Relaxed point defects in AgAlSi3O8 (P-1)

Each is one defect in a periodic cell, named by the atoms that it adds and removes. Nearby atoms may have rearranged, and its site needn't be the most stable one. Unless it was free, the lattice is the bulk crystal's, which may come from another functional.

Si in place of one O atom (Ag8Al8O63Si25, charge +4), loosely relaxed in r2SCAN:
104
Lattice="8.495 -7.3299 -0.1816 9.5263 3.8124 -6.4604 1.1736 -0.0702 12.7608" pbc="T T T"
O 9.109 2.286 -5.456
Al 10.797 1.817 -5.361
Si 14.879 -1.155 -5.312
O 11.031 0.387 -4.372
O 6.795 2.687 -4.287
O 14.545 -2.096 -4.043
Si 14.113 -3.685 -3.876
Si 10.884 0.368 -2.762
O 13.965 -3.893 -2.305
O 10.728 -3.672 -2.259
O 10.332 -1.125 -2.311
O 9.673 1.341 -2.298
O 4.944 0.61 -2.074
Ag 6.704 -0.938 -1.982
O 12.304 0.589 -2.039
Ag 14.146 -0.983 -1.885
O 17.5 -3.616 -1.804
Si 10.767 -2.314 -1.377
Al 5.633 1.981 -1.214
Si 8.892 2.169 -1.154
O 9.034 -5.145 -0.95
O 7.365 1.658 -0.889
O 16.08 -1.672 -0.709
O 12.094 -2.092 -0.512
O 4.508 -2.044 -0.505
O 9.567 -2.675 -0.219
O 13.085 -5.245 0.001
O 9.71 2.056 0.248
Si 9.685 -4.273 0.518
O 6.836 -1.565 0.511
O 6.846 -5.384 0.588
Si 5.3 -1.96 0.899
Al 8.431 -1.838 1.044
Al 15.762 -1.746 1.012
Si 12.085 -4.809 1.126
Si 12.598 -1.892 1.059
O 14.077 -1.32 1.091
Si 11.045 2.353 1.129
Ag 7.431 1.366 1.547
O 5.323 -3.424 1.622
Ag 8.576 -6.562 1.744
O 8.806 -3.49 1.841
O 12.412 -3.359 1.762
O 16.19 -3.257 1.784
O 11.608 -0.908 1.816
O 4.619 -0.883 1.888
O 1.964 -0.568 1.89
O 9.071 -0.519 1.901
O 11.967 -5.871 2.332
O 10.802 1.468 2.48
Si 10.468 -0.124 2.643
Si 3.354 -0.191 2.657
Si 16.046 -3.467 3.37
Si 8.755 -3.557 3.575
O 7.193 2.266 3.741
O 8.382 -5.114 3.794
O 14.803 -2.577 3.902
O 7.555 -2.579 3.992
O 10.176 -3.177 4.182
O 17.386 -3.078 4.249
O 3.35 -0.478 4.22
O 10.461 -0.408 4.209
O 13.966 -0.094 4.276
Ag 12.095 -4.66 4.44
O 6.737 -0.178 4.565
Ag 10.405 2.317 4.708
Si 14.058 -1.585 4.926
Al 10.874 -1.828 5.117
Si 6.776 -1.692 5.149
Si 6.843 1.353 5.063
Si 7.979 -5.911 5.172
Al 3.593 -1.877 5.213
O 12.592 -2.143 5.284
O 5.299 -2.274 5.427
O 13.984 -5.462 5.58
O 12.556 1.638 5.757
O 8.119 1.552 6.04
O 9.082 -5.511 6.322
O 14.994 -1.485 6.26
O 7.632 -1.731 6.534
O 2.874 -1.789 6.81
O 10.27 -1.743 6.755
O 11.581 -5.149 7.058
Al 13.314 -5.4 7.189
Si 10.184 -5.76 7.458
Si 8.893 -1.401 7.5
Si 8.793 1.622 7.513
Ag 12.504 -2.097 7.856
Ag 4.852 -2.702 7.988
O 13.914 -3.984 8.05
O 8.814 0.105 8.108
O 1.577 0.066 8.152
O 5.075 0.45 8.247
O 7.22 -4.352 8.258
O 8.792 -2.332 8.879
O 9.847 -4.891 9.05
Si 8.331 -3.841 9.233
Si 4.831 0.16 9.793
O 4.461 -1.423 10.041
O 11.947 -6.34 10.087
Si 11.04 -5.077 10.317
O 8.064 -4.006 10.793
Si 4.364 -2.407 11.353
Al 8.319 -5.502 11.64

Si in place of one O atom (Ag8Al8O63Si25, charge -2), loosely relaxed in r2SCAN:
104
Lattice="8.495 -7.3299 -0.1816 9.5263 3.8124 -6.4604 1.1736 -0.0702 12.7608" pbc="T T T"
O 15.859 -1.717 -6.235
Si 14.612 -1.267 -5.37
Al 10.846 2.045 -5.348
O 9.142 2.403 -5.275
O 15.154 -4.612 -4.585
O 11.311 0.605 -4.509
O 14.378 -2.177 -4.029
Si 14.009 -3.759 -3.822
Si 11.301 0.31 -2.944
O 10.88 -1.266 -2.783
O 14.04 -4.086 -2.262
O 12.713 0.579 -2.197
O 10.201 1.241 -2.19
O 17.531 -3.756 -2.071
O 5.167 0.433 -2.064
O 10.425 -3.669 -1.936
Ag 7.014 -1.114 -1.852
Ag 14.498 -0.888 -1.912
Si 10.48 -5.214 -1.417
Si 10.526 -2.131 -1.438
O 7.695 1.361 -1.361
Al 6.008 1.768 -1.3
Si 9.131 2.055 -1.314
O 9.007 -5.769 -1.13
O 9.172 -1.552 -0.809
O 15.931 -2.213 -0.582
O 11.812 -1.908 -0.478
O 4.39 -2.103 -0.339
O 11.54 -5.275 -0.189
O 9.634 2.161 0.24
O 5.615 1.823 0.398
O 6.804 -1.645 0.577
Al 8.54 -1.846 0.831
Si 12.72 -5.023 0.883
O 13.939 -1.134 0.927
Si 5.324 -2.086 1.001
Si 12.53 -1.912 0.967
Al 15.578 -1.72 1.035
Si 10.98 2.335 1.142
O 12.9 -3.464 1.324
O 5.241 -3.57 1.647
Ag 8.835 -6.165 1.665
Si 9.415 -3.838 1.746
Ag 7.393 1.137 1.678
O 2.178 -0.447 1.842
O 9.042 -0.437 1.804
O 15.998 -3.131 1.919
O 11.635 -1.113 2.038
O 4.734 -1.059 2.084
O 12.496 -5.922 2.224
O 10.837 1.357 2.443
Si 10.412 -0.231 2.642
Si 3.524 -0.143 2.674
Ag 11.265 -4.059 3.38
Si 15.96 -3.388 3.482
Si 8.475 -3.502 3.774
O 7.098 2.36 3.827
O 7.195 -2.476 4.046
O 7.764 -4.965 4.074
O 14.78 -2.487 4.143
O 17.382 -3.113 4.186
O 10.273 -0.49 4.209
O 3.36 -0.397 4.243
O 13.754 -0.094 4.43
Ag 10.611 2.698 4.529
O 6.663 -0.025 4.602
O 9.487 -3.161 5.032
Si 7.829 -6.138 5.139
O 12.32 -2.261 5.113
Si 13.786 -1.61 5.05
Al 10.61 -1.856 5.232
Al 3.601 -1.805 5.219
Si 6.708 -1.516 5.228
Si 6.882 1.464 5.167
O 5.257 -2.001 5.73
O 12.456 1.853 5.712
O 14.136 -5.349 5.815
O 8.282 1.555 6.005
O 9.073 -5.934 6.137
O 7.687 -1.468 6.523
O 14.391 -1.488 6.552
O 2.737 -1.834 6.726
O 10.338 -1.456 6.928
O 11.534 -5.367 6.978
Al 13.23 -5.516 7.264
Si 10.071 -5.826 7.396
Si 8.837 1.719 7.526
Si 8.881 -1.252 7.581
Ag 12.086 -2.619 7.906
Ag 4.896 -2.613 8.051
O 6.913 -4.159 8.158
O 1.564 0.007 8.247
O 8.805 0.238 8.218
O 13.744 -4.149 8.27
O 5.147 0.326 8.283
O 9.481 -4.775 8.473
O 8.648 -2.287 8.82
Si 8.246 -3.877 9.021
Si 4.984 0.125 9.861
O 4.528 -1.45 10.113
O 12.288 -6.229 10.187
O 8.086 -4.102 10.599
Si 4.301 -2.385 11.442
Al 8.462 -5.529 11.546

Si in place of one O atom (Ag8Al8O63Si25, charge +3, atomic moments summing to 0.7 μB), loosely relaxed in r2SCAN:
104
Lattice="8.495 -7.3299 -0.1816 9.5263 3.8124 -6.4604 1.1736 -0.0702 12.7608" pbc="T T T"
Al 10.825 1.806 -5.507
O 9.151 2.354 -5.452
Si 14.785 -1.126 -5.3
O 11.139 0.38 -4.586
O 6.845 2.673 -4.272
O 14.708 -2.148 -4.069
Si 14.164 -3.708 -3.848
Si 11.058 0.297 -2.984
O 10.617 -1.259 -2.687
O 9.893 1.309 -2.429
O 14.056 -3.957 -2.274
O 12.452 0.617 -2.242
O 17.494 -3.65 -2.02
O 5.155 0.542 -2.008
Ag 6.97 -1.023 -1.942
O 10.754 -3.744 -1.821
Ag 14.101 -1.034 -1.795
Si 10.642 -2.183 -1.363
Si 9.077 2.113 -1.287
Al 5.915 1.909 -1.219
O 7.611 1.516 -1.052
Si 10.751 -5.132 -0.992
O 16.015 -1.862 -0.679
O 9.025 -5.228 -0.507
O 9.31 -2.01 -0.503
O 11.969 -1.778 -0.522
O 4.318 -2.032 -0.311
O 9.876 2.179 0.102
O 13.745 -5.351 0.232
O 6.836 -5.13 0.447
O 6.771 -1.616 0.524
Si 12.305 -4.981 0.85
Al 8.434 -1.751 0.927
Si 5.271 -1.962 0.979
Si 12.461 -1.923 1.029
Al 15.654 -1.725 1.037
Si 8.409 -5.037 1.066
O 13.958 -1.417 1.133
Si 11.15 2.382 1.083
O 12.247 -3.481 1.446
O 5.273 -3.436 1.699
Ag 7.157 1.139 1.651
O 8.627 -3.515 1.787
O 16.288 -3.132 1.848
O 2.113 -0.687 1.797
O 11.491 -1.081 1.978
O 4.753 -0.871 2.042
O 8.959 -0.472 1.956
O 11.985 -5.895 2.175
Ag 8.714 -6.993 2.304
O 10.822 1.439 2.383
Si 3.407 -0.186 2.643
Si 10.391 -0.118 2.652
Si 16.083 -3.417 3.401
Si 8.657 -3.476 3.552
O 8.137 -4.992 3.815
O 7.168 2.345 3.774
O 7.538 -2.412 3.922
O 14.853 -2.531 3.951
O 10.111 -3.172 4.102
O 3.27 -0.403 4.22
O 10.368 -0.351 4.233
O 17.429 -3.09 4.31
O 13.987 -0.084 4.314
Ag 11.971 -4.81 4.425
O 6.66 -0.049 4.523
Ag 10.49 2.478 4.541
Si 14.022 -1.581 4.934
Al 10.835 -1.82 5.041
Si 7.905 -5.974 5.126
Al 3.603 -1.859 5.144
Si 6.746 -1.563 5.082
Si 6.811 1.449 5.101
O 12.548 -2.147 5.196
O 5.305 -2.206 5.34
O 12.435 1.681 5.575
O 13.972 -5.415 5.68
O 8.124 1.614 6.033
O 9.136 -5.703 6.105
O 14.906 -1.508 6.319
O 7.606 -1.571 6.453
O 10.225 -1.792 6.678
O 2.972 -1.856 6.78
O 11.527 -5.08 6.969
Al 13.233 -5.331 7.275
Si 10.116 -5.715 7.405
Si 8.877 -1.358 7.433
Si 8.838 1.657 7.478
Ag 12.208 -2.401 7.861
Ag 4.951 -2.646 7.968
O 8.918 0.144 8.041
O 13.955 -3.944 8.097
O 1.718 0.081 8.115
O 6.887 -4.106 8.157
O 4.92 0.629 8.491
O 9.435 -4.837 8.591
O 8.672 -2.27 8.776
Si 8.224 -3.825 8.994
Si 4.913 0.201 10.019
O 4.582 -1.41 10.075
O 8.044 -3.993 10.598
O 3.702 0.916 10.931
Si 4.341 -2.394 11.347
Al 8.488 -5.417 11.4

Si in place of one O atom (Ag8Al8O63Si25, charge -1, atomic moments summing to 0.5 μB), loosely relaxed in r2SCAN:
104
Lattice="8.495 -7.3299 -0.1816 9.5263 3.8124 -6.4604 1.1736 -0.0702 12.7608" pbc="T T T"
O 15.985 -1.763 -6.176
Si 14.694 -1.278 -5.387
Al 10.847 2 -5.378
O 9.159 2.415 -5.286
O 15.186 -4.631 -4.538
O 11.316 0.577 -4.521
O 14.411 -2.167 -4.044
Si 14.028 -3.747 -3.83
Si 11.302 0.322 -2.948
O 10.932 -1.263 -2.772
O 14.034 -4.039 -2.26
O 12.713 0.609 -2.199
O 10.189 1.262 -2.22
O 17.487 -3.75 -2.025
O 5.136 0.483 -2.037
O 10.406 -3.65 -1.896
Ag 6.979 -1.07 -1.913
Ag 14.352 -0.962 -1.871
Si 10.482 -5.202 -1.412
Si 10.558 -2.109 -1.428
O 7.678 1.353 -1.354
Al 6 1.813 -1.299
Si 9.118 2.047 -1.312
O 9.025 -5.769 -1.055
O 9.226 -1.455 -0.822
O 15.917 -2.081 -0.59
O 11.84 -1.936 -0.443
O 4.341 -2.062 -0.319
O 11.535 -5.292 -0.176
O 9.631 2.122 0.24
O 5.622 1.935 0.407
O 6.762 -1.548 0.494
Al 8.482 -1.69 0.747
Si 12.708 -5.023 0.898
Si 5.324 -2.074 0.973
Si 12.481 -1.95 1.044
Al 15.57 -1.704 1.068
O 13.899 -1.203 1.06
Si 10.974 2.328 1.143
O 12.698 -3.508 1.473
Ag 9.083 -6.163 1.608
Si 9.189 -3.773 1.642
O 5.34 -3.568 1.592
Ag 7.411 1.248 1.673
O 2.21 -0.495 1.808
O 16.027 -3.156 1.878
O 8.981 -0.407 1.852
O 11.492 -1.213 2.073
O 4.762 -1.108 2.129
O 10.846 1.342 2.441
O 4.009 1.363 2.4
Si 3.543 -0.197 2.671
Si 10.363 -0.214 2.675
Ag 10.882 -4.679 3.356
Si 15.985 -3.393 3.449
Si 8.443 -3.49 3.759
O 7.113 2.361 3.823
O 7.834 -4.998 4.004
O 7.191 -2.515 4.132
O 14.817 -2.467 4.084
O 17.404 -3.115 4.161
O 10.241 -0.461 4.245
O 3.327 -0.387 4.242
O 13.816 -0.07 4.386
Ag 10.565 2.646 4.55
O 6.715 -0.032 4.609
O 9.662 -3.198 4.821
Si 13.849 -1.583 5.012
Si 7.812 -6.113 5.145
O 12.379 -2.198 5.109
Al 3.595 -1.786 5.234
Al 10.682 -1.84 5.214
Si 6.887 1.47 5.167
Si 6.707 -1.503 5.274
O 12.426 1.81 5.679
O 14.113 -5.369 5.784
O 5.246 -1.949 5.764
O 8.274 1.587 6.021
O 9.053 -5.89 6.145
O 7.704 -1.506 6.549
O 14.504 -1.477 6.494
O 2.735 -1.839 6.737
O 10.337 -1.546 6.913
O 11.523 -5.374 6.977
Al 13.226 -5.505 7.25
Si 10.059 -5.823 7.408
Si 8.856 1.724 7.533
Si 8.907 -1.273 7.592
Ag 12.154 -2.583 7.886
Ag 4.919 -2.595 8.062
O 6.902 -4.151 8.208
O 13.773 -4.135 8.241
O 1.534 0.002 8.238
O 8.864 0.228 8.197
O 5.155 0.35 8.284
O 9.475 -4.78 8.496
O 8.663 -2.288 8.849
Si 8.249 -3.876 9.054
Si 4.972 0.159 9.86
O 4.517 -1.413 10.111
O 12.265 -6.193 10.168
O 8.103 -4.103 10.635
Si 4.293 -2.371 11.418
Al 8.483 -5.551 11.54

Si in place of one Ag atom (Ag7Al8O64Si25, charge +3), loosely relaxed in r2SCAN:
104
Lattice="8.495 -7.3299 -0.1816 9.5263 3.8124 -6.4604 1.1736 -0.0702 12.7608" pbc="T T T"
O 9.054 2.743 -5.545
Al 10.824 1.944 -5.397
Si 14.977 -1.314 -5.251
O 11.032 0.601 -4.405
O 6.775 2.682 -4.266
O 14.581 -2.183 -3.971
Si 14.067 -3.747 -3.778
Si 11.022 0.216 -2.827
O 10.562 -1.361 -2.641
O 13.946 -4.034 -2.222
O 9.919 1.173 -2.151
O 17.509 -3.697 -2.084
O 12.468 0.449 -2.148
O 5.113 0.502 -1.926
Ag 14.28 -0.962 -1.79
Ag 7.023 -0.949 -1.795
O 10.078 -3.817 -1.749
Si 10.266 -2.24 -1.276
Si 10.459 -5.283 -1.226
Si 9.057 2.154 -1.218
O 7.588 1.535 -1.058
Al 5.887 1.871 -1.138
O 16.277 -1.713 -0.752
O 8.965 -6.052 -0.642
O 8.912 -1.746 -0.562
O 4.601 -2.134 -0.483
O 11.58 -2.126 -0.344
O 11.289 -5.241 0.121
O 9.757 2.276 0.243
O 5.41 1.972 0.543
O 7.058 -5.808 0.679
O 13.958 -1.453 0.692
Si 8.511 -6.779 0.815
Al 15.685 -1.676 0.905
Si 5.174 -2.015 1.02
Si 12.479 -1.99 1.01
Si 12.556 -4.966 1.105
Al 8.319 -1.673 1.103
O 6.588 -1.28 1.069
Si 11.117 2.44 1.116
O 5.438 -3.564 1.571
Ag 7.526 1.31 1.571
O 12.538 -3.477 1.691
O 1.465 -0.036 1.736
O 16.176 -3.111 1.78
O 3.908 -1.231 1.786
O 8.716 -3.171 1.888
O 9.137 -0.376 1.946
O 11.743 -1.015 2.044
O 12.222 -5.968 2.366
O 10.957 1.462 2.422
Si 3.084 -0.108 2.633
Si 10.555 -0.123 2.67
Si 15.932 -3.398 3.327
Si 8.759 -3.477 3.463
O 8.389 -5.085 3.596
O 7.029 2.358 3.71
O 14.694 -2.507 3.859
O 2.863 -0.571 4.119
O 10.19 -3.157 4.176
O 7.597 -2.629 4.234
O 17.269 -3.155 4.269
O 10.537 -0.33 4.272
O 6.813 -0.099 4.444
Ag 10.299 2.332 4.429
Ag 11.927 -4.698 4.527
O 13.884 -0.098 4.485
Si 8.09 -5.982 4.934
Si 14.056 -1.614 5.031
Si 6.799 1.406 5.011
Al 3.51 -1.892 5.111
Al 10.884 -1.83 5.119
Si 6.771 -1.582 5.131
O 5.24 -2.043 5.299
O 12.605 -2.148 5.475
O 5.473 1.783 5.827
O 12.61 1.892 5.774
O 9.354 -5.813 5.927
O 8.127 1.688 5.956
O 15.261 -1.657 6.198
O 7.488 -1.408 6.593
O 2.897 -1.784 6.74
O 10.15 -1.805 6.717
O 11.59 -5.126 7.052
Si 10.121 -5.712 7.346
Al 13.284 -5.451 7.26
Si 8.729 1.737 7.435
Si 8.834 -1.313 7.485
Ag 4.944 -2.572 7.897
Ag 11.961 -2.678 8.015
O 9.082 0.263 7.956
O 13.908 -4.034 8.113
O 1.688 0.127 8.183
O 6.778 -4.101 8.288
O 9.359 -4.731 8.384
O 5.134 0.477 8.401
O 8.586 -2.215 8.841
Si 8.186 -3.816 9.03
Si 4.965 0.154 9.95
O 4.552 -1.435 10.088
O 12.193 -6.315 10.409
O 8.172 -4.13 10.64
Si 4.417 -2.375 11.407
Al 8.4 -5.581 11.49

Si in place of one Ag atom (Ag7Al8O64Si25, charge +2, atomic moments summing to 0.6 μB), loosely relaxed in r2SCAN:
104
Lattice="8.495 -7.3299 -0.1816 9.5263 3.8124 -6.4604 1.1736 -0.0702 12.7608" pbc="T T T"
O 9.095 2.753 -5.498
Al 10.822 1.945 -5.398
Si 14.906 -1.301 -5.318
O 11.068 0.576 -4.423
O 6.766 2.688 -4.277
O 14.562 -2.165 -3.998
Si 14.076 -3.725 -3.786
Si 11.044 0.215 -2.844
O 10.609 -1.372 -2.658
O 13.979 -4.01 -2.224
O 9.925 1.166 -2.174
O 17.504 -3.699 -2.079
O 12.475 0.454 -2.132
O 5.103 0.515 -1.926
O 10.114 -3.835 -1.756
Ag 7.011 -0.971 -1.777
Ag 14.27 -0.991 -1.819
Si 10.318 -2.263 -1.301
Si 10.419 -5.305 -1.176
Al 5.892 1.881 -1.15
Si 9.062 2.144 -1.233
O 7.592 1.523 -1.074
O 16.239 -1.737 -0.74
O 8.952 -6.035 -0.585
O 8.978 -1.751 -0.584
O 4.547 -2.168 -0.477
O 11.633 -2.146 -0.367
O 11.287 -5.225 0.148
O 9.764 2.263 0.227
O 6.83 -5.724 0.503
O 5.411 1.983 0.53
O 13.944 -1.409 0.737
Al 15.668 -1.668 0.917
O 6.641 -1.316 0.905
Si 8.547 -6.672 1.021
Si 5.22 -2.042 0.991
Si 12.476 -1.993 1.019
Si 12.562 -4.973 1.119
Al 8.354 -1.694 1.058
Si 11.112 2.437 1.114
O 5.451 -3.563 1.566
Ag 7.468 1.276 1.576
O 12.557 -3.477 1.703
O 1.694 -0.207 1.724
O 16.129 -3.121 1.766
O 8.714 -3.167 1.894
O 4.116 -1.232 1.88
O 9.107 -0.362 1.911
O 11.686 -1.035 2.031
O 12.266 -5.98 2.377
O 10.939 1.463 2.421
Si 3.164 -0.157 2.633
Si 10.515 -0.116 2.655
Si 15.949 -3.401 3.323
Si 8.721 -3.471 3.468
O 8.322 -5.051 3.645
O 7.047 2.355 3.719
O 14.728 -2.514 3.902
O 10.152 -3.179 4.183
O 17.319 -3.151 4.19
O 7.587 -2.579 4.23
O 2.96 -0.558 4.15
O 10.463 -0.333 4.251
O 13.844 -0.108 4.387
Ag 11.904 -4.737 4.504
O 6.799 -0.08 4.483
Ag 10.386 2.372 4.476
Si 8.058 -5.986 4.948
Si 13.98 -1.608 4.997
Si 6.829 1.43 5.042
Al 3.532 -1.895 5.132
Al 10.816 -1.831 5.092
Si 6.768 -1.563 5.162
O 12.524 -2.17 5.368
O 5.255 -2.062 5.357
O 12.564 1.807 5.746
O 9.325 -5.818 5.937
O 5.512 1.82 5.863
O 8.171 1.707 5.964
O 14.973 -1.579 6.297
O 7.49 -1.394 6.62
O 10.141 -1.788 6.715
O 2.899 -1.794 6.755
O 11.591 -5.139 7.016
Si 10.123 -5.711 7.335
Al 13.284 -5.443 7.275
Si 8.789 1.779 7.444
Si 8.84 -1.287 7.505
Ag 4.946 -2.57 7.927
Ag 12.011 -2.621 7.947
O 9.09 0.284 7.97
O 13.889 -4.036 8.15
O 1.683 0.128 8.176
O 6.803 -4.1 8.277
O 9.386 -4.71 8.367
O 5.091 0.483 8.422
O 8.597 -2.207 8.851
Si 8.207 -3.815 9.031
Si 4.939 0.158 9.974
O 4.544 -1.436 10.093
O 12.168 -6.346 10.464
O 8.191 -4.145 10.627
Si 4.384 -2.408 11.388
Al 8.416 -5.599 11.501

Al in place of one Si atom (Ag16Al17O128Si47, charge -1), relaxed in r2SCAN:
208
Lattice="2.6294 -14.7721 -0.1923 13.0459 7.4984 -0.0746 8.3539 -0.014 12.6754" pbc="T T T"
O 5.316 -12.607 0.072
O 11.15 -5.142 0.085
O 3.992 -5.204 0.162
O 9.845 2.214 0.174
O 13.774 -5.416 0.276
O 6.625 -5.453 0.371
O 12.472 1.99 0.379
O 5.311 1.955 0.472
O 8.048 -8.819 0.709
O 13.915 -1.336 0.716
O 6.754 -1.429 0.788
O 12.609 5.995 0.822
Al 9.746 -9.15 0.903
Si 6.587 -12.411 1.048
Si 6.58 -9.401 0.982
Al 2.58 -9.128 0.956
Si 12.442 -4.977 1.048
Si 12.462 -1.956 0.982
Al 8.451 -1.76 0.988
Si 5.277 -5.024 1.128
Si 5.288 -2.012 1.058
Al 1.265 -1.826 1.076
Si 11.125 2.406 1.143
Si 11.137 5.42 1.083
Ag 15.732 -6.252 1.546
Ag 8.629 -6.217 1.523
Ag 14.482 1.246 1.519
O 6.645 -10.897 1.61
O 12.532 -3.457 1.601
Ag 7.3 1.169 1.63
O 10.405 -7.761 1.75
O 5.35 -3.509 1.689
O 16.063 -3.05 1.741
O 11.189 3.919 1.712
O 10.123 -10.595 1.795
O 3.243 -7.747 1.814
O 12.958 -8.407 1.903
O 8.82 -3.208 1.878
O 1.953 -0.449 1.906
O 9.096 -0.373 1.851
O 14.68 4.227 1.892
O 5.791 -8.444 2.005
O 11.647 -1.028 2.013
O 4.508 -1.071 2.098
O 6.362 -13.359 2.358
O 12.189 -5.916 2.356
O 5.049 -5.949 2.455
O 10.892 1.467 2.461
Si 4.613 -7.528 2.644
Si 11.784 -7.496 2.558
Si 3.313 -0.167 2.724
Si 10.472 -0.114 2.659
Si 15.903 -3.401 3.299
Si 10.017 -10.86 3.372
O 15.473 -4.948 3.42
Si 8.738 -3.476 3.455
Si 14.598 3.941 3.466
O 14.215 2.348 3.64
O 8.327 -5.056 3.667
O 6.961 2.332 3.757
O 8.847 -9.938 4.011
O 14.725 -2.472 3.953
O 11.673 -7.79 4.123
O 17.271 -3.127 4.134
O 7.56 -2.567 4.107
O 11.395 -10.609 4.176
O 4.503 -7.8 4.216
O 15.158 -7.553 4.205
O 10.124 -3.211 4.241
O 10.367 -0.379 4.233
O 15.987 4.223 4.245
O 13.403 4.762 4.166
O 3.201 -0.437 4.299
O 8.014 -7.494 4.427
O 13.858 -0.065 4.406
Ag 11.977 -4.686 4.51
O 6.683 -0.123 4.491
Ag 5.688 -12.444 4.592
Ag 4.717 -4.814 4.587
Ag 10.583 2.652 4.583
Al 15.204 -5.941 4.833
Si 15.222 -8.974 4.914
Al 12.073 -9.22 5.02
Si 8.051 -9.001 5.047
Si 8.087 -5.982 4.995
Al 17.928 -1.769 5.011
Si 13.935 -1.572 5.016
Si 13.941 1.441 4.972
Al 10.763 -1.827 5.115
Si 6.742 -1.623 5.12
Si 6.712 1.391 5.072
Al 16.618 5.613 5.113
O 13.762 -9.601 5.215
O 6.581 -9.564 5.305
O 12.461 -2.132 5.3
O 5.274 -2.211 5.374
O 7.983 -12.994 5.635
O 6.735 -5.545 5.748
O 13.756 -5.494 5.651
O 12.598 1.88 5.731
O 16.585 -5.701 5.868
O 15.218 1.629 5.945
O 9.36 -5.791 5.972
O 7.988 1.585 6.049
O 15.983 -8.871 6.362
O 14.705 -1.495 6.442
O 8.828 -8.936 6.47
O 7.503 -1.54 6.55
O 11.461 -9.134 6.66
O 10.131 -1.79 6.749
O 17.329 -1.708 6.66
O 15.991 5.674 6.744
O 18.774 -5.054 7.129
O 17.437 2.308 7.117
O 10.264 2.239 7.153
Al 7.422 -12.907 7.288
Si 17.268 -8.67 7.317
Si 17.289 -5.661 7.297
Al 13.256 -5.453 7.289
O 11.544 -5.091 7.274
Si 10.113 -8.739 7.43
Si 10.09 -5.72 7.422
Al 6.093 -5.498 7.376
Si 15.976 -1.307 7.421
Si 8.803 1.658 7.448
Si 15.974 1.71 7.374
Al 11.965 1.944 7.363
Si 8.788 -1.357 7.514
Ag 13.546 -9.81 7.772
Ag 19.325 -2.51 7.804
O 17.364 -7.175 7.922
Ag 12.119 -2.593 7.915
Ag 17.973 4.931 7.913
O 10.148 -7.233 8.023
O 16.034 0.208 7.998
O 8.115 -11.529 8.127
O 20.85 -6.861 8.095
O 8.869 0.156 8.076
O 13.645 -6.91 8.176
O 13.935 -4.085 8.181
O 19.522 0.553 8.181
O 12.614 3.326 8.23
O 10.667 -12.177 8.312
O 6.705 -4.101 8.251
O 12.338 0.507 8.267
O 9.226 -4.815 8.433
O 16.497 -4.752 8.376
O 15.161 2.647 8.398
O 17.058 -9.62 8.64
O 9.9 -9.685 8.748
O 15.742 -2.237 8.745
O 8.543 -2.287 8.837
Si 9.481 -11.265 8.942
Si 15.316 -3.817 8.965
Si 13.993 3.58 9.032
Si 8.084 -3.853 9.055
Si 13.553 -7.168 9.748
Si 20.739 -7.12 9.669
Si 12.228 0.227 9.838
Si 19.414 0.274 9.752
O 13.148 -8.754 9.938
O 19.004 -1.309 9.942
O 11.809 -1.356 10.028
O 17.678 6.075 10.057
O 19.569 -6.202 10.318
O 12.372 -6.265 10.403
O 18.23 1.177 10.397
O 9.366 -11.527 10.517
O 22.12 -6.861 10.467
O 11.051 1.136 10.488
O 14.928 -6.899 10.555
O 7.98 -4.108 10.633
O 15.207 -4.048 10.551
O 13.604 0.485 10.648
O 20.788 0.548 10.56
O 13.888 3.314 10.608
O 12.803 -11.198 10.716
O 18.699 -3.758 10.692
Ag 9.52 -8.495 10.843
Ag 16.718 -8.445 10.764
O 11.523 -3.81 10.776
O 17.374 3.621 10.796
Ag 15.398 -1.065 10.859
Ag 8.232 -1.111 10.969
Si 12.88 -12.704 11.337
Si 12.879 -9.677 11.259
Al 22.775 -5.477 11.334
Si 18.754 -5.255 11.328
Si 11.579 -2.296 11.344
Si 18.767 -2.245 11.261
Al 15.589 -5.512 11.406
Si 11.574 -5.307 11.414
Al 21.441 1.935 11.417
Si 17.429 2.121 11.424
Si 17.438 5.133 11.37
Al 14.262 1.871 11.504
O 11.423 -13.311 11.595
O 17.288 -5.847 11.583
O 10.098 -5.876 11.669
O 15.962 1.537 11.681
O 18.715 -9.229 11.939
O 11.526 -9.209 11.984
O 17.419 -1.827 12.025
O 10.223 -1.899 12.108
O 14.15 -9.492 12.24
O 20.045 -2.051 12.231
O 12.856 -2.102 12.318
O 18.721 5.318 12.334
